Relaxed structures: P6/mmm CoSn(0001) on Pm-3m NiAl(111)

4 cells of CoSn(0001) on 7 of NiAl(111), with [2-1-10] along [2-31]; the film is strained by +2.2% and +2.2% in the plane and −1.1% along its normal. The learned potential PET-MAD placed the film on the substrate, for up to three pairs of terminations. DFT then relaxed up to 6 Å on each side of the interface, with the rest of the substrate held and the rest of the film rigid, and the same atoms of each slab alone.

The interface (49 Al, 36 Co, 49 Ni and 36 Sn atoms), relaxed in r2SCAN+rVV10:
170
Lattice="-2.0204 10.4982 0 -8.0815 -6.9988 0 0 0 35.84" pbc="T T F"
Al -8.085 -2.334 6.709
Al -4.045 -2.334 6.709
Al -6.065 1.165 6.709
Al -2.024 1.165 6.709
Al -8.085 4.665 6.709
Al -4.045 4.665 6.709
Al -2.024 8.164 6.709
Ni -6.063 -3.5 7.518
Ni -8.083 -0.001 7.518
Ni -4.043 -0.001 7.518
Ni -0.002 -0.001 7.518
Ni -6.063 3.498 7.518
Ni -2.022 3.498 7.518
Ni -4.043 6.998 7.518
Al -8.085 -4.668 8.21
Al -6.065 -1.168 8.21
Al -2.024 -1.168 8.21
Al -8.085 2.331 8.21
Al -4.044 2.331 8.21
Al -6.065 5.831 8.21
Al -2.024 5.831 8.21
Ni -8.085 -2.335 9.144
Ni -4.045 -2.335 9.144
Ni -6.065 1.164 9.144
Ni -2.024 1.164 9.144
Ni -8.085 4.664 9.144
Ni -4.045 4.664 9.144
Ni -2.024 8.163 9.144
Al -6.063 -3.501 9.94
Al -8.083 -0.001 9.94
Al -4.042 -0.001 9.94
Al -0.002 -0.001 9.94
Al -6.063 3.498 9.94
Al -2.022 3.498 9.94
Al -4.042 6.997 9.94
Ni -8.083 -4.667 10.753
Ni -6.063 -1.168 10.753
Ni -2.022 -1.168 10.753
Ni -8.083 2.331 10.753
Ni -4.043 2.331 10.753
Ni -6.063 5.831 10.753
Ni -2.022 5.831 10.753
Al -8.084 -2.334 11.59
Al -4.043 -2.334 11.59
Al -6.063 1.165 11.59
Al -2.023 1.165 11.59
Al -8.084 4.664 11.59
Al -4.043 4.664 11.59
Al -2.023 8.164 11.59
Ni -6.075 -3.5 12.38
Ni -8.07 -0.015 12.38
Ni -4.031 0.001 12.428
Ni -10.097 3.49 12.433
Ni -6.056 3.497 12.383
Ni -2.007 3.508 12.378
Ni -4.04 7 12.431
Al -8.096 -4.69 13.209
Al -6.033 -1.172 13.207
Al -8.093 2.318 13.212
Al -4.019 2.324 13.212
Al -6.064 5.85 13.21
Al -2.027 5.853 13.207
Al -2.017 -1.167 13.281
Ni -8.075 -2.334 14.011
Ni -6.056 1.158 14.066
Ni -8.089 4.669 14.066
Ni -4.032 4.674 14.064
Ni -4.021 -2.311 14.232
Ni -2.002 1.142 14.246
Ni -2.044 8.166 14.235
Al -6.04 -3.461 14.776
Al -8.12 -0.007 14.777
Al -6.059 3.501 14.758
Al -1.991 3.467 14.775
Al -4.055 0.029 14.861
Al -10.061 3.498 14.866
Al -4.057 6.966 14.866
Ni -7.976 -4.527 15.614
Ni -6.224 -1.148 15.613
Ni -7.938 2.256 15.631
Ni -4.041 2.487 15.63
Ni -6.191 5.75 15.631
Ni -1.942 5.674 15.609
Ni -2.014 -1.173 15.828
Al -8.182 4.575 16.646
Al -4.054 4.807 16.643
Al -5.927 1.114 16.65
Al -8.079 -2.334 16.77
Al -4.387 -1.639 16.951
Al -1.23 1.12 16.954
Ni -6.048 3.494 17.031
Al -2.443 7.503 16.953
Ni -5.954 -3.498 17.076
Ni -8.131 0.085 17.075
Ni -3.55 0.664 17.063
Ni -9.757 2.741 17.072
Ni -2.066 3.399 17.075
Ni -4.854 7.08 17.074
Co -8.354 -3.939 18.683
Co -6.549 -1.774 18.684
Sn -2.016 -1.169 18.679
Co -4.951 2.234 18.742
Co -7.696 3.166 18.73
Co -5.52 5.087 18.736
Co -1.246 5.705 18.688
Co -8.042 -6.454 18.975
Co -4.185 -2.937 18.963
Co -4.523 -0.246 18.973
Co -9.505 1.336 18.965
Co -2.462 1.587 18.964
Co -3.574 6.695 18.977
Sn -6.004 -4.742 19.241
Sn -7.031 0.66 19.243
Sn -3.118 4.068 19.237
Sn -8.075 -2.336 20.761
Sn -6.053 3.497 20.797
Sn -5.089 -1.709 20.949
Sn -0.947 1.765 20.949
Sn -3.989 1.187 20.967
Sn -9.085 2.86 20.963
Sn -5.092 6.44 20.963
Sn -2.027 6.938 20.952
Sn -6.053 -4.664 22.908
Sn -7.069 0.581 22.91
Sn -3.024 4.077 22.911
Co -8.083 -6.437 22.994
Co -8.559 -3.767 22.951
Co -4.046 -2.905 23.001
Co -6.594 -2.035 22.951
Co -9.075 -1.203 22.953
Sn -2.014 -1.17 22.961
Co -4.516 -0.294 22.996
Co -9.6 1.44 23.003
Co -2.5 1.457 23.002
Co -5.072 2.34 22.956
Co -7.548 3.224 22.954
Co -5.545 4.926 22.955
Co -3.542 6.722 22.995
Sn -8.076 -2.336 25.039
Sn -5.044 -1.752 25.037
Sn -4.035 1.163 25.039
Sn -1.003 1.747 25.037
Sn -9.086 2.913 25.039
Sn -6.054 3.497 25.037
Sn -5.045 6.413 25.039
Sn -2.014 6.996 25.037
Co -8.08 -6.421 27.096
Sn -6.059 -4.67 27.12
Co -8.583 -3.795 27.095
Co -4.04 -2.921 27.096
Co -6.561 -2.041 27.094
Co -9.09 -1.172 27.096
Sn -2.018 -1.17 27.12
Co -4.542 -0.295 27.095
Sn -7.069 0.579 27.12
Co -9.593 1.454 27.095
Co -2.521 1.459 27.094
Co -5.05 2.328 27.096
Co -7.572 3.209 27.094
Sn -3.028 4.079 27.12
Co -5.553 4.954 27.095
Co -3.531 6.708 27.094
Sn -8.076 -2.335 29.2
Sn -5.046 -1.752 29.202
Sn -4.035 1.164 29.2
Sn -1.005 1.747 29.202
Sn -9.086 2.914 29.2
Sn -6.056 3.497 29.202
Sn -5.045 6.413 29.2
Sn -2.015 6.996 29.202

The strained slab of P6/mmm CoSn(0001) alone (36 Co and 36 Sn atoms), relaxed in r2SCAN+rVV10:
72
Lattice="-2.0204 10.4982 0 -8.0815 -6.9988 0 0 0 24" pbc="T T F"
Sn -6.059 -4.661 6.684
Sn -2.018 -1.162 6.684
Sn -7.069 0.588 6.684
Sn -3.028 4.088 6.684
Co -8.075 -6.416 6.978
Co -8.585 -3.79 6.97
Co -4.035 -2.916 6.978
Co -6.561 -2.036 6.977
Co -9.085 -1.166 6.978
Co -4.545 -0.291 6.97
Co -9.596 1.459 6.97
Co -2.52 1.463 6.977
Co -5.045 2.333 6.978
Co -7.571 3.213 6.977
Co -5.555 4.959 6.97
Co -3.53 6.712 6.977
Sn -8.076 -2.333 8.959
Sn -5.045 -1.748 8.96
Sn -4.035 1.166 8.959
Sn -1.005 1.751 8.96
Sn -9.086 2.916 8.959
Sn -6.056 3.501 8.96
Sn -5.046 6.415 8.959
Sn -2.015 7 8.96
Co -8.076 -6.415 11.029
Sn -6.056 -4.665 11.006
Co -8.581 -3.79 11.03
Co -4.035 -2.916 11.029
Co -6.561 -2.04 11.03
Co -9.086 -1.166 11.029
Sn -2.015 -1.165 11.006
Co -4.54 -0.29 11.03
Sn -7.066 0.584 11.006
Co -9.591 1.46 11.03
Co -2.521 1.459 11.03
Co -5.045 2.333 11.029
Co -7.571 3.209 11.03
Sn -3.025 4.084 11.006
Co -5.55 4.959 11.03
Co -3.531 6.709 11.03
Sn -8.076 -2.332 13.096
Sn -5.045 -1.748 13.095
Sn -4.036 1.167 13.096
Sn -1.004 1.751 13.095
Sn -9.087 2.917 13.096
Sn -6.055 3.501 13.095
Sn -5.046 6.417 13.096
Sn -2.014 7 13.095
Co -8.081 -6.417 15.153
Sn -6.059 -4.666 15.178
Co -8.584 -3.791 15.153
Co -4.04 -2.917 15.153
Co -6.562 -2.037 15.152
Co -9.091 -1.168 15.153
Sn -2.018 -1.166 15.178
Co -4.543 -0.291 15.153
Sn -7.069 0.583 15.178
Co -9.594 1.458 15.153
Co -2.521 1.463 15.152
Co -5.05 2.332 15.153
Co -7.572 3.213 15.152
Sn -3.029 4.083 15.178
Co -5.553 4.958 15.153
Co -3.531 6.712 15.152
Sn -8.076 -2.331 17.258
Sn -5.046 -1.748 17.26
Sn -4.036 1.168 17.258
Sn -1.006 1.751 17.26
Sn -9.087 2.918 17.258
Sn -6.057 3.501 17.26
Sn -5.046 6.417 17.258
Sn -2.016 7 17.26

The interface (49 Al, 36 Co, 49 Ni and 36 Sn atoms), relaxed in r2SCAN+rVV10:
170
Lattice="-2.0204 10.4982 0 -8.0815 -6.9988 0 0 0 35.84" pbc="T T F"
Ni -8.08 -4.667 6.684
Ni -6.06 -1.168 6.684
Ni -2.019 -1.168 6.684
Ni -8.08 2.332 6.684
Ni -4.04 2.332 6.684
Ni -6.06 5.831 6.684
Ni -2.019 5.831 6.684
Al -8.082 -2.333 7.197
Al -4.041 -2.333 7.197
Al -6.061 1.166 7.197
Al -2.02 1.166 7.197
Al -8.082 4.665 7.197
Al -4.041 4.665 7.197
Al -2.02 8.165 7.197
Ni -6.06 -3.5 8.032
Ni -8.081 0 8.032
Ni -4.04 0 8.032
Ni 0.001 0 8.032
Ni -6.06 3.499 8.032
Ni -2.02 3.499 8.032
Ni -4.04 6.999 8.032
Al -8.083 -4.667 8.94
Al -6.062 -1.167 8.94
Al -2.022 -1.167 8.94
Al -8.083 2.332 8.94
Al -4.042 2.332 8.94
Al -6.062 5.832 8.94
Al -2.022 5.832 8.94
Ni -8.084 -2.334 9.733
Ni -4.043 -2.334 9.733
Ni -6.063 1.165 9.733
Ni -2.022 1.165 9.733
Ni -8.084 4.664 9.733
Ni -4.043 4.664 9.733
Ni -2.022 8.164 9.733
Al -6.062 -3.5 10.526
Al -8.082 -0.001 10.526
Al -4.042 -0.001 10.526
Al -0.001 -0.001 10.526
Al -6.062 3.499 10.526
Al -2.021 3.499 10.526
Al -4.042 6.998 10.526
Ni -8.08 -4.666 11.377
Ni -6.06 -1.166 11.377
Ni -2.019 -1.166 11.377
Ni -8.08 2.333 11.377
Ni -4.039 2.333 11.377
Ni -6.06 5.833 11.377
Ni -2.019 5.833 11.377
Al -8.08 -2.313 12.2
Al -4.029 -2.332 12.199
Al -6.071 1.163 12.204
Al -2.025 1.171 12.177
Al -8.065 4.671 12.187
Al -4.05 4.667 12.196
Al -2.011 8.152 12.209
Ni -6.025 -3.475 13.028
Ni -4.028 0.002 13.024
Ni -10.088 3.503 12.991
Ni -2.042 3.501 13.025
Ni -4.037 6.988 13.049
Ni -8.09 -0.011 13.105
Ni -6.08 3.503 13.058
Al -8.062 -4.637 13.726
Al -2.002 -1.175 13.802
Al -6.056 -1.165 13.885
Al -8.088 2.331 13.864
Al -4.057 2.323 13.851
Al -6.05 5.831 13.889
Al -2.028 5.834 13.889
Ni -1.988 1.183 14.637
Ni -4.008 -2.363 14.69
Ni -8.093 -2.301 14.679
Ni -6.101 1.161 14.684
Ni -4.066 4.641 14.66
Ni -8.059 4.693 14.661
Ni -2.005 8.162 14.723
Al -4.026 -0.006 15.447
Al -6.019 -3.463 15.513
Al -10.069 3.508 15.45
Al -2.046 3.507 15.503
Al -4.018 6.97 15.547
Al -6.092 3.489 15.552
Al -8.072 -0.03 15.704
Ni -8.08 -4.662 16
Ni -2.006 -1.049 16.175
Ni -3.924 2.245 16.323
Ni -5.977 -1.201 16.427
Ni -8.092 2.324 16.355
Ni -2.009 5.808 16.422
Ni -6.082 5.817 16.473
Al -8.158 -2.558 17.046
Al -5.915 1.132 17.04
Al -4.083 4.517 17.013
Al -8.302 4.775 17.043
Al -3.808 -2.26 17.137
Al -1.769 1.265 17.133
Al -2.139 8.382 17.089
Co -3.766 0.013 17.821
Co -2.514 3.564 18.497
Co -9.676 3.543 18.568
Co -8.134 -4.367 18.673
Co -1.762 -1.47 18.727
Co -4.597 2.014 18.833
Sn -6.05 -2.588 18.867
Co -8.738 -1.494 18.945
Co -6.64 -0.111 18.852
Co -8.923 0.98 18.915
Sn -7.129 2.811 18.867
Sn -3.067 6.328 18.877
Co -5.193 4.547 18.993
Co -7.466 5.41 19.02
Co -5.565 6.932 18.986
Sn -2.077 1.016 19.695
Sn -7.116 -5.445 20.836
Sn -5.104 0.413 20.809
Sn -1.041 3.896 20.812
Sn -2.056 9.152 20.808
Sn -3.08 -1.951 20.873
Sn -4.05 3.376 20.89
Sn -8.085 -0.184 20.986
Sn -6.086 5.653 21.078
Sn -2.054 0.996 22.722
Co -8.08 -4.225 22.924
Sn -6.096 -2.501 22.926
Co -4.111 -0.769 22.89
Co -4.625 1.883 22.938
Sn -7.107 2.746 22.925
Co -9.6 3.599 22.912
Co -2.551 3.665 22.925
Sn -3.05 6.247 22.928
Co -3.546 8.814 22.932
Co -8.61 -1.652 22.962
Co -6.587 0.15 22.973
Co -9.134 1.006 22.955
Co -5.06 4.482 23.007
Co -7.641 5.36 22.989
Co -5.578 7.139 23.006
Sn -7.104 -5.422 25.013
Sn -3.063 -1.922 25.013
Sn -8.114 -0.173 25.013
Sn -5.082 0.411 25.012
Sn -4.073 3.327 25.013
Sn -1.041 3.91 25.012
Sn -6.092 5.66 25.012
Sn -2.051 9.159 25.012
Co -8.118 -4.257 27.07
Sn -6.096 -2.506 27.095
Co -8.621 -1.632 27.07
Co -4.077 -0.758 27.07
Co -6.599 0.123 27.069
Co -9.128 0.992 27.07
Sn -2.056 0.993 27.095
Co -4.58 1.868 27.07
Sn -7.107 2.743 27.095
Co -9.631 3.618 27.07
Co -2.558 3.622 27.069
Co -5.087 4.491 27.07
Co -7.609 5.372 27.069
Sn -3.066 6.242 27.095
Co -5.59 7.117 27.07
Co -3.569 8.871 27.069
Sn -7.104 -5.421 29.174
Sn -3.063 -1.922 29.174
Sn -8.114 -0.172 29.174
Sn -5.083 0.411 29.177
Sn -4.073 3.327 29.174
Sn -1.043 3.91 29.177
Sn -6.094 5.66 29.177
Sn -2.053 9.159 29.177
